Relaxed structures from a DFT study of interstitial H at the (111) twin boundary in MnP-type NiSi

They can include metastable forms and reference structures, such as a clean host or a free molecule. Learned potentials proposed many of the starting structures, and made any amorphous part.

A slab (HNi120Si120), relaxed in r2SCAN with the first 42 atoms held:
241
Lattice="10.3848 6.2326 0 -7.9396 6.2326 0 0 0 37.08" pbc="T T F"
Si -6.46 6.604 17.323
Si -0.352 6.603 17.323
Si 5.756 6.603 17.323
Ni -4.723 5.061 17.432
Ni 1.385 5.062 17.432
Ni 7.494 5.061 17.432
Si -2.501 4.282 17.643
Si 3.607 4.282 17.643
Si 1.776 10.515 17.643
Ni 2.162 2.571 17.686
Si -0.055 3.265 17.675
Ni 0.33 8.804 17.686
Ni 6.438 8.804 17.686
Si -1.886 9.498 17.675
Si 4.222 9.498 17.675
Si -4.05 7.264 17.844
Si 2.059 7.263 17.844
Si 8.167 7.263 17.844
Ni 0.085 1.333 18.978
Ni -0.811 5.036 18.977
Ni 5.298 5.035 18.977
Ni -1.746 7.565 18.978
Ni 4.362 7.565 18.978
Ni 3.466 11.268 18.977
Si -4.04 7.27 20.108
Si 2.068 7.269 20.108
Si 8.176 7.269 20.108
Ni 2.168 2.575 20.275
Si -0.048 3.268 20.272
Si -2.494 4.283 20.309
Si 3.614 4.283 20.309
Ni 0.337 8.808 20.275
Ni 6.445 8.808 20.275
Si -1.879 9.5 20.272
Si 4.229 9.5 20.272
Si 1.783 10.516 20.309
Ni -4.713 5.064 20.511
Ni 1.395 5.064 20.511
Ni 7.504 5.064 20.511
Si -6.449 6.605 20.629
Si -0.341 6.605 20.629
Si 5.767 6.605 20.629
H 4.105 5.935 5.585
Ni 3.372 7.146 6.441
Ni -0.952 0.987 6.499
Ni -2.781 7.233 6.496
Ni 4.449 4.915 6.797
Ni -1.687 4.887 6.861
Ni 2.591 11.106 6.863
Si -5.622 5.239 7.186
Si 0.496 5.245 7.192
Si 6.613 5.25 7.181
Si 2.532 8.992 7.442
Si 0.723 1.92 7.528
Si -1.788 2.789 7.473
Si 4.309 2.805 7.454
Si -1.085 8.147 7.511
Ni -3.947 3.633 7.614
Ni 2.156 3.635 7.618
Si 4.995 8.136 7.564
Ni 0.36 9.857 7.606
Ni 1.078 7.346 7.868
Ni -5.064 7.359 7.868
Ni 7.155 7.354 7.896
Si -3.345 5.807 8.044
Si 8.881 5.799 8.049
Si 2.801 5.793 8.065
Ni -7.144 6.211 8.806
Ni -1.025 6.211 8.8
Ni -0.136 3.708 8.913
Ni 5.945 3.718 8.857
Ni 5.089 6.199 8.865
Ni 4.143 9.939 8.92
Si -4.014 4.029 9.794
Si 2.091 4.014 9.798
Si 0.246 10.251 9.783
Ni -2.246 2.54 9.916
Ni 3.86 2.518 9.924
Ni 2.023 8.768 9.91
Si 0.009 1.754 10.109
Si -5.475 6.984 10.112
Si 0.638 6.988 10.109
Si 6.75 7.012 10.142
Si -1.822 7.999 10.084
Si 4.281 7.989 10.123
Ni -3.23 6.219 10.309
Ni 2.873 6.214 10.324
Ni 8.982 6.217 10.309
Si 4.585 4.647 10.486
Si -1.509 4.673 10.48
Si 2.762 10.901 10.479
Ni -5.392 4.992 11.28
Ni 0.72 4.995 11.283
Ni 6.813 5.002 11.261
Ni 1.69 2.496 11.535
Ni -0.141 8.734 11.521
Ni 5.969 8.745 11.54
Si -2.159 2.817 12.21
Si 3.946 2.814 12.212
Si 2.114 9.046 12.203
Ni -0.447 1.291 12.439
Ni -2.277 7.529 12.428
Ni 3.831 7.527 12.445
Si -3.674 5.759 12.601
Si 2.433 5.76 12.608
Si 8.533 5.756 12.595
Si -6.138 6.743 12.669
Si -0.029 6.752 12.668
Si 6.074 6.752 12.675
Ni -1.428 4.987 12.788
Ni 4.68 4.982 12.792
Ni 2.841 11.216 12.787
Si 0.278 3.452 13.024
Si -1.547 9.689 13.014
Si 4.552 9.69 13.029
Ni -3.559 3.762 13.74
Ni 2.545 3.758 13.737
Ni 0.716 9.99 13.736
Ni -4.411 7.506 13.989
Ni 1.698 7.507 13.992
Ni 7.807 7.505 13.991
Si -0.323 1.557 14.73
Si -2.155 7.789 14.724
Si 3.954 7.791 14.734
Ni -6.545 6.264 14.979
Ni -0.436 6.265 14.979
Ni 5.672 6.263 14.982
Si -1.844 4.52 15.085
Si 4.261 4.517 15.085
Si 2.432 10.751 15.084
Si -4.309 5.505 15.171
Si 1.798 5.503 15.171
Si 7.907 5.502 15.17
Ni 0.403 3.721 15.307
Ni -1.429 9.954 15.302
Ni 4.681 9.955 15.311
Si 2.116 2.2 15.48
Si 0.283 8.434 15.48
Si 6.393 8.433 15.48
Ni -1.718 2.548 16.219
Ni -3.546 8.779 16.219
Ni 2.558 8.78 16.22
Ni -2.573 6.268 16.496
Ni 3.534 6.266 16.495
Ni 9.642 6.266 16.494
Ni -2.56 6.27 21.451
Ni 3.548 6.27 21.45
Ni 9.656 6.27 21.45
Ni -1.707 2.551 21.734
Ni -3.539 8.784 21.734
Ni 2.57 8.784 21.734
Si 2.128 2.2 22.477
Si 0.296 8.433 22.477
Si 6.404 8.433 22.477
Ni 0.418 3.722 22.634
Ni -1.413 9.954 22.634
Ni 4.695 9.954 22.634
Si -4.299 5.506 22.773
Si 1.809 5.506 22.773
Si 7.917 5.506 22.773
Si -1.832 4.523 22.87
Si 4.276 4.523 22.87
Si 2.445 10.756 22.87
Ni -6.535 6.267 22.979
Ni -0.426 6.267 22.979
Ni 5.682 6.267 22.979
Si -0.311 1.56 23.217
Si -2.142 7.793 23.217
Si 3.966 7.793 23.217
Ni -4.397 7.505 23.96
Ni 1.711 7.505 23.961
Ni 7.819 7.506 23.961
Ni -3.55 3.762 24.211
Ni 2.558 3.762 24.21
Ni 0.727 9.995 24.211
Si 0.298 3.451 24.923
Si -1.534 9.684 24.923
Si 4.574 9.684 24.923
Ni -1.416 4.989 25.171
Ni 4.692 4.989 25.171
Ni 2.861 11.222 25.171
Si -3.66 5.759 25.341
Si 2.448 5.759 25.341
Si 8.556 5.759 25.341
Si -6.112 6.743 25.293
Si -0.004 6.743 25.293
Si 6.104 6.743 25.293
Ni -0.422 1.291 25.507
Ni -2.253 7.523 25.507
Ni 3.855 7.523 25.507
Si -2.145 2.816 25.722
Si 3.964 2.816 25.722
Si 2.132 9.049 25.722
Ni 1.709 2.498 26.434
Ni -0.123 8.731 26.434
Ni 5.985 8.731 26.434
Ni -5.366 4.978 26.662
Ni 0.742 4.978 26.662
Ni 6.85 4.978 26.662
Si -1.503 4.681 27.48
Si 4.605 4.681 27.48
Si 2.774 10.914 27.48
Ni -3.213 6.213 27.618
Ni 2.895 6.213 27.618
Ni 9.003 6.213 27.618
Si 0.033 1.73 27.831
Si -1.799 7.962 27.831
Si 4.309 7.963 27.831
Si -5.475 6.953 27.867
Si 0.633 6.952 27.867
Si 6.742 6.952 27.867
Ni -2.242 2.5 27.985
Ni 3.866 2.5 27.985
Ni 2.035 8.733 27.985
Si -3.955 4.055 28.172
Si 2.154 4.055 28.172
Si 0.322 10.288 28.172
Ni -0.107 3.716 28.952
Ni 6.001 3.716 28.952
Ni 4.17 9.949 28.952
Ni -7.186 6.204 29.25
Ni -1.078 6.204 29.25
Ni 5.03 6.204 29.249
Si -3.224 5.888 30.005
Si 2.885 5.889 30.006
Si 8.993 5.888 30.006
Ni -5.085 7.359 30.094
Ni 1.023 7.359 30.094
Ni 7.131 7.359 30.094
Si -1.765 2.76 30.346
Si 4.343 2.761 30.346
Ni -3.907 3.617 30.337
Ni 2.201 3.617 30.337
Si 2.511 8.993 30.346
Ni 0.37 9.85 30.337
Si 0.618 1.975 30.392
Si -1.213 8.208 30.392
Si 4.894 8.207 30.392
Si -5.508 5.211 30.598
Si 0.601 5.212 30.598
Si 6.709 5.211 30.598

A slab (HNi120Si120), relaxed in r2SCAN with the first 42 atoms held:
241
Lattice="10.3848 6.2326 0 -7.9396 6.2326 0 0 0 37.08" pbc="T T F"
Si -6.46 6.604 17.323
Si -0.352 6.603 17.323
Si 5.756 6.603 17.323
Ni -4.723 5.061 17.432
Ni 1.385 5.062 17.432
Ni 7.494 5.061 17.432
Si -2.501 4.282 17.643
Si 3.607 4.282 17.643
Si 1.776 10.515 17.643
Ni 2.162 2.571 17.686
Si -0.055 3.265 17.675
Ni 0.33 8.804 17.686
Ni 6.438 8.804 17.686
Si -1.886 9.498 17.675
Si 4.222 9.498 17.675
Si -4.05 7.264 17.844
Si 2.059 7.263 17.844
Si 8.167 7.263 17.844
Ni 0.085 1.333 18.978
Ni -0.811 5.036 18.977
Ni 5.298 5.035 18.977
Ni -1.746 7.565 18.978
Ni 4.362 7.565 18.978
Ni 3.466 11.268 18.977
Si -4.04 7.27 20.108
Si 2.068 7.269 20.108
Si 8.176 7.269 20.108
Ni 2.168 2.575 20.275
Si -0.048 3.268 20.272
Si -2.494 4.283 20.309
Si 3.614 4.283 20.309
Ni 0.337 8.808 20.275
Ni 6.445 8.808 20.275
Si -1.879 9.5 20.272
Si 4.229 9.5 20.272
Si 1.783 10.516 20.309
Ni -4.713 5.064 20.511
Ni 1.395 5.064 20.511
Ni 7.504 5.064 20.511
Si -6.449 6.605 20.629
Si -0.341 6.605 20.629
Si 5.767 6.605 20.629
Ni -0.967 1.001 6.495
Ni -2.799 7.234 6.495
Ni 3.31 7.234 6.495
Ni -1.709 4.9 6.857
Ni 4.4 4.9 6.857
Ni 2.568 11.133 6.857
Si -5.637 5.255 7.182
Si 0.471 5.255 7.182
Si 6.579 5.255 7.182
Si 0.709 1.933 7.526
Si -1.799 2.804 7.47
Si 4.309 2.804 7.471
Si -1.122 8.166 7.526
Si 4.986 8.166 7.526
Si 2.478 9.037 7.47
Ni -3.959 3.651 7.607
Ni 2.149 3.65 7.606
Ni 0.318 9.883 7.606
Ni -5.081 7.371 7.866
Ni 1.027 7.371 7.866
Ni 7.135 7.371 7.866
Si -3.363 5.819 8.05
Si 2.746 5.818 8.049
Si 8.854 5.818 8.05
Ni -7.159 6.218 8.804
Ni -1.051 6.218 8.803
Ni 5.057 6.218 8.803
Ni -0.146 3.713 8.911
Ni 5.962 3.713 8.911
Ni 4.13 9.946 8.912
Si -4.025 4.028 9.791
Si 2.084 4.028 9.791
Si 0.252 10.26 9.791
Ni -2.263 2.537 9.914
Ni 3.845 2.537 9.914
Ni 2.014 8.77 9.914
Si -0.004 1.759 10.107
Si -5.484 6.99 10.107
Si 0.624 6.99 10.107
Si 6.733 6.99 10.107
Si -1.835 7.991 10.107
Si 4.273 7.991 10.107
Ni -3.244 6.221 10.313
Ni 2.864 6.221 10.312
Ni 8.972 6.22 10.313
Si -1.52 4.674 10.479
Si 4.588 4.674 10.479
Si 2.756 10.906 10.479
Ni -5.397 4.996 11.28
Ni 0.711 4.996 11.279
Ni 6.819 4.996 11.279
Ni 1.686 2.501 11.527
Ni -0.145 8.734 11.527
Ni 5.963 8.734 11.527
Si -2.164 2.815 12.205
Si 3.944 2.815 12.205
Si 2.113 9.048 12.205
Ni -0.449 1.293 12.438
Ni -2.28 7.526 12.438
Ni 3.828 7.526 12.437
Si -3.679 5.759 12.602
Si 2.429 5.759 12.602
Si 8.537 5.759 12.602
Si -6.141 6.749 12.668
Si -0.033 6.749 12.668
Si 6.075 6.749 12.668
Ni -1.432 4.984 12.789
Ni 4.676 4.984 12.789
Ni 2.845 11.217 12.789
Si 0.277 3.453 13.022
Si -1.554 9.686 13.022
Si 4.554 9.686 13.022
Ni -3.564 3.759 13.735
Ni 2.545 3.759 13.735
Ni 0.713 9.992 13.735
Ni -4.413 7.508 13.988
Ni 1.695 7.508 13.988
Ni 7.803 7.507 13.988
Si -0.325 1.558 14.729
Si -2.157 7.79 14.729
Si 3.951 7.79 14.729
Ni -6.546 6.265 14.979
Ni -0.438 6.265 14.979
Ni 5.67 6.265 14.98
Si -1.847 4.518 15.083
Si 4.261 4.518 15.083
Si 2.43 10.751 15.083
Si -4.312 5.504 15.17
Si 1.796 5.504 15.17
Si 7.905 5.504 15.17
Ni 0.402 3.722 15.306
Ni -1.43 9.955 15.306
Ni 4.679 9.954 15.306
Si 2.114 2.202 15.479
Si 0.283 8.434 15.479
Si 6.391 8.434 15.479
Ni -1.719 2.548 16.219
Ni -3.549 8.78 16.219
Ni 2.559 8.78 16.219
Ni -2.574 6.267 16.494
Ni 3.533 6.266 16.494
Ni 9.642 6.267 16.494
Ni -2.563 6.271 21.455
Ni 3.548 6.269 21.451
Ni 9.655 6.268 21.452
Ni -1.709 2.551 21.734
Ni -3.537 8.782 21.736
Ni 2.57 8.783 21.735
Si 2.129 2.199 22.476
Si 0.297 8.43 22.477
Si 6.403 8.429 22.476
Ni 0.418 3.721 22.633
Ni -1.413 9.948 22.64
Ni 4.694 9.952 22.636
Si -4.299 5.502 22.775
Si 1.81 5.506 22.773
Si 7.916 5.503 22.774
Si -1.832 4.524 22.865
Si 4.277 4.521 22.869
Si 2.444 10.754 22.873
Ni -6.534 6.265 22.978
Ni -0.424 6.265 22.976
Ni 5.682 6.263 22.977
Si -0.311 1.559 23.214
Si -2.142 7.787 23.226
Si 3.965 7.79 23.221
Ni -4.394 7.5 23.959
Ni 1.712 7.506 23.964
Ni 7.818 7.503 23.963
Ni -3.549 3.76 24.206
Ni 2.559 3.761 24.209
Ni 0.726 9.992 24.215
Si 0.297 3.45 24.917
Si -1.534 9.679 24.93
Si 4.573 9.684 24.924
Ni -1.409 4.986 25.161
Ni 4.691 4.984 25.171
Ni 2.856 11.216 25.177
Si 2.45 5.76 25.341
Si 8.557 5.757 25.344
Si -6.114 6.739 25.287
Si -0.008 6.744 25.292
Si 6.103 6.732 25.288
Si -3.658 5.751 25.357
Ni -0.422 1.29 25.503
Ni -2.263 7.515 25.526
Ni 3.854 7.525 25.514
Si -2.142 2.82 25.721
Si 3.962 2.814 25.721
Si 2.129 9.046 25.73
Ni 1.709 2.503 26.422
Ni -0.129 8.724 26.44
Ni 5.991 8.721 26.417
Ni -5.372 4.972 26.664
Ni 0.741 4.982 26.658
Ni 6.854 4.973 26.667
Si -1.506 4.697 27.475
Si 4.604 4.677 27.479
Si 2.786 10.9 27.493
Ni 2.895 6.214 27.62
Ni 9.011 6.203 27.62
Ni -3.245 6.212 27.67
Si 0.028 1.735 27.821
Si -5.492 6.963 27.838
Si -1.804 7.95 27.845
Si 4.316 7.969 27.841
Si 0.628 6.946 27.882
Si 6.746 6.951 27.861
Ni -2.243 2.503 27.982
Ni 3.862 2.501 27.986
Ni 2.039 8.727 27.994
Si -3.956 4.038 28.148
Si 2.151 4.058 28.164
Si 0.325 10.277 28.178
Ni -0.105 3.72 28.944
Ni 6.004 3.712 28.948
Ni 4.172 9.946 29.006
Ni -7.192 6.208 29.225
Ni 5.036 6.195 29.243
Ni -1.097 6.196 29.269
Si -3.27 5.842 30.047
Si 2.889 5.891 30.004
Si 9.007 5.864 30.006
Ni -5.082 7.348 30.052
Ni 7.153 7.346 30.082
Ni 1.027 7.359 30.102
Si 4.342 2.744 30.339
Si -1.749 2.752 30.338
Ni -3.89 3.587 30.293
Ni 2.207 3.616 30.327
Ni 0.355 9.842 30.346
Si 0.638 1.966 30.375
Si -1.219 8.2 30.402
Si 4.912 8.188 30.383
Si 2.499 9.02 30.359
Si 0.603 5.208 30.595
Si 6.709 5.21 30.593
Si -5.597 5.212 30.673
H -5.952 5.031 32.11

A slab (HNi120Si120), relaxed in r2SCAN with the first 42 atoms held:
241
Lattice="10.3848 6.2326 0 -7.9396 6.2326 0 0 0 37.08" pbc="T T F"
Si -6.46 6.604 17.323
Si -0.352 6.603 17.323
Si 5.756 6.603 17.323
Ni -4.723 5.061 17.432
Ni 1.385 5.062 17.432
Ni 7.494 5.061 17.432
Si -2.501 4.282 17.643
Si 3.607 4.282 17.643
Si 1.776 10.515 17.643
Ni 2.162 2.571 17.686
Si -0.055 3.265 17.675
Ni 0.33 8.804 17.686
Ni 6.438 8.804 17.686
Si -1.886 9.498 17.675
Si 4.222 9.498 17.675
Si -4.05 7.264 17.844
Si 2.059 7.263 17.844
Si 8.167 7.263 17.844
Ni 0.085 1.333 18.978
Ni -0.811 5.036 18.977
Ni 5.298 5.035 18.977
Ni -1.746 7.565 18.978
Ni 4.362 7.565 18.978
Ni 3.466 11.268 18.977
Si -4.04 7.27 20.108
Si 2.068 7.269 20.108
Si 8.176 7.269 20.108
Ni 2.168 2.575 20.275
Si -0.048 3.268 20.272
Si -2.494 4.283 20.309
Si 3.614 4.283 20.309
Ni 0.337 8.808 20.275
Ni 6.445 8.808 20.275
Si -1.879 9.5 20.272
Si 4.229 9.5 20.272
Si 1.783 10.516 20.309
Ni -4.713 5.064 20.511
Ni 1.395 5.064 20.511
Ni 7.504 5.064 20.511
Si -6.449 6.605 20.629
Si -0.341 6.605 20.629
Si 5.767 6.605 20.629
H -0.341 5.062 5.864
Ni -0.95 0.988 6.502
Ni -2.784 7.243 6.492
Ni 3.343 7.243 6.483
Ni -1.709 4.92 6.832
Ni 4.436 4.881 6.847
Ni 2.588 11.117 6.863
Si -5.619 5.253 7.188
Si 6.607 5.251 7.185
Si 0.462 5.239 7.266
Si 0.719 1.936 7.521
Si -1.779 2.811 7.451
Si 4.323 2.795 7.484
Si -1.097 8.146 7.536
Si 5.012 8.165 7.525
Si 2.495 9.023 7.477
Ni -3.941 3.647 7.607
Ni 2.164 3.635 7.621
Ni 0.337 9.869 7.617
Ni 1.055 7.35 7.894
Ni -5.07 7.366 7.873
Ni 7.159 7.37 7.868
Si -3.342 5.82 8.048
Si 2.78 5.8 8.007
Si 8.874 5.808 8.055
Ni -7.15 6.216 8.799
Ni -1.038 6.215 8.837
Ni 5.077 6.213 8.797
Ni -0.138 3.707 8.917
Ni 5.972 3.711 8.912
Ni 4.145 9.942 8.914
Si -4.015 4.023 9.792
Si 2.103 4.024 9.804
Si 0.257 10.258 9.798
Ni -2.253 2.53 9.921
Ni 3.855 2.535 9.92
Ni 2.023 8.769 9.911
Si 0.01 1.754 10.104
Si -5.476 6.985 10.112
Si 0.621 7.006 10.14
Si 6.744 6.985 10.108
Si -1.828 7.995 10.113
Si 4.283 7.984 10.1
Ni -3.236 6.218 10.314
Ni 2.852 6.225 10.273
Ni 8.984 6.215 10.317
Si -1.519 4.662 10.486
Si 4.591 4.683 10.479
Si 2.769 10.904 10.477
Ni -5.386 4.991 11.283
Ni 0.713 4.993 11.273
Ni 6.824 4.996 11.283
Ni 1.696 2.497 11.536
Ni -0.139 8.741 11.541
Ni 5.966 8.729 11.527
Si -2.161 2.812 12.209
Si 3.951 2.818 12.208
Si 2.117 9.047 12.207
Ni -0.444 1.293 12.435
Ni -2.276 7.527 12.441
Ni 3.829 7.523 12.43
Si -3.672 5.759 12.604
Si 2.438 5.755 12.585
Si 8.541 5.758 12.606
Si -6.135 6.743 12.672
Si -0.029 6.747 12.675
Si 6.077 6.747 12.67
Ni -1.427 4.981 12.793
Ni 4.684 4.982 12.796
Ni 2.848 11.216 12.786
Si 0.282 3.453 13.021
Si -1.551 9.687 13.031
Si 4.557 9.684 13.021
Ni -3.561 3.758 13.736
Ni 2.548 3.759 13.735
Ni 0.719 9.99 13.739
Ni -4.41 7.507 13.989
Ni 1.702 7.503 13.99
Ni 7.806 7.507 13.99
Si -0.323 1.556 14.729
Si -2.154 7.789 14.732
Si 3.955 7.788 14.726
Ni -6.543 6.264 14.981
Ni -0.435 6.262 14.98
Ni 5.673 6.263 14.981
Si -1.846 4.518 15.086
Si 4.263 4.518 15.086
Si 2.434 10.752 15.083
Si -4.31 5.503 15.171
Si 1.799 5.501 15.168
Si 7.908 5.503 15.172
Ni 0.403 3.721 15.305
Ni -1.426 9.953 15.311
Ni 4.681 9.952 15.306
Si 2.116 2.201 15.479
Si 0.286 8.431 15.48
Si 6.393 8.432 15.48
Ni -1.717 2.547 16.219
Ni -3.549 8.78 16.22
Ni 2.56 8.78 16.217
Ni -2.574 6.267 16.494
Ni 3.533 6.267 16.491
Ni 9.644 6.267 16.496
Ni -2.56 6.27 21.451
Ni 3.548 6.27 21.451
Ni 9.656 6.27 21.451
Ni -1.707 2.552 21.734
Ni -3.539 8.784 21.734
Ni 2.569 8.784 21.734
Si 2.127 2.201 22.477
Si 0.296 8.434 22.477
Si 6.404 8.434 22.477
Ni 0.417 3.723 22.634
Ni -1.414 9.955 22.634
Ni 4.694 9.955 22.634
Si -4.3 5.507 22.773
Si 1.808 5.508 22.773
Si 7.916 5.507 22.773
Si -1.832 4.524 22.87
Si 4.276 4.524 22.87
Si 2.444 10.757 22.87
Ni -6.535 6.268 22.979
Ni -0.427 6.268 22.979
Ni 5.681 6.268 22.979
Si -0.312 1.561 23.217
Si -2.143 7.794 23.217
Si 3.965 7.794 23.217
Ni -4.398 7.507 23.961
Ni 1.71 7.507 23.961
Ni 7.818 7.507 23.961
Ni -3.551 3.764 24.211
Ni 2.557 3.764 24.211
Ni 0.725 9.996 24.211
Si 0.296 3.454 24.923
Si -1.536 9.686 24.923
Si 4.572 9.686 24.923
Ni -1.418 4.991 25.172
Ni 4.69 4.991 25.172
Ni 2.859 11.224 25.172
Si -3.662 5.761 25.342
Si 2.446 5.761 25.341
Si 8.554 5.761 25.342
Si -6.114 6.745 25.293
Si -0.006 6.745 25.293
Si 6.102 6.745 25.293
Ni -0.424 1.293 25.508
Ni -2.255 7.526 25.508
Ni 3.853 7.526 25.507
Si -2.146 2.819 25.723
Si 3.962 2.819 25.723
Si 2.13 9.051 25.723
Ni 1.706 2.501 26.434
Ni -0.125 8.734 26.434
Ni 5.983 8.734 26.434
Ni -5.369 4.981 26.663
Ni 0.739 4.981 26.663
Ni 6.847 4.981 26.663
Si -1.506 4.685 27.48
Si 4.603 4.685 27.48
Si 2.771 10.917 27.48
Ni -3.216 6.217 27.619
Ni 2.892 6.217 27.619
Ni 9 6.217 27.619
Si 0.03 1.734 27.831
Si -1.801 7.966 27.831
Si 4.307 7.966 27.831
Si -5.477 6.956 27.868
Si 0.631 6.956 27.868
Si 6.739 6.956 27.868
Ni -2.245 2.504 27.986
Ni 3.863 2.504 27.986
Ni 2.032 8.736 27.986
Si -3.957 4.058 28.173
Si 2.151 4.058 28.173
Si 0.32 10.291 28.173
Ni -0.11 3.72 28.952
Ni 5.998 3.72 28.952
Ni 4.167 9.953 28.952
Ni -7.189 6.207 29.25
Ni -1.081 6.207 29.25
Ni 5.027 6.207 29.25
Si -3.227 5.892 30.006
Si 2.881 5.892 30.006
Si 8.99 5.892 30.006
Ni -5.088 7.363 30.095
Ni 1.02 7.363 30.095
Ni 7.128 7.363 30.095
Si -1.768 2.764 30.347
Si 4.34 2.764 30.347
Ni -3.91 3.621 30.338
Ni 2.198 3.621 30.338
Si 2.508 8.997 30.347
Ni 0.366 9.854 30.338
Si 0.615 1.979 30.392
Si -1.216 8.211 30.392
Si 4.892 8.211 30.392
Si -5.511 5.215 30.598
Si 0.598 5.215 30.598
Si 6.706 5.215 30.598
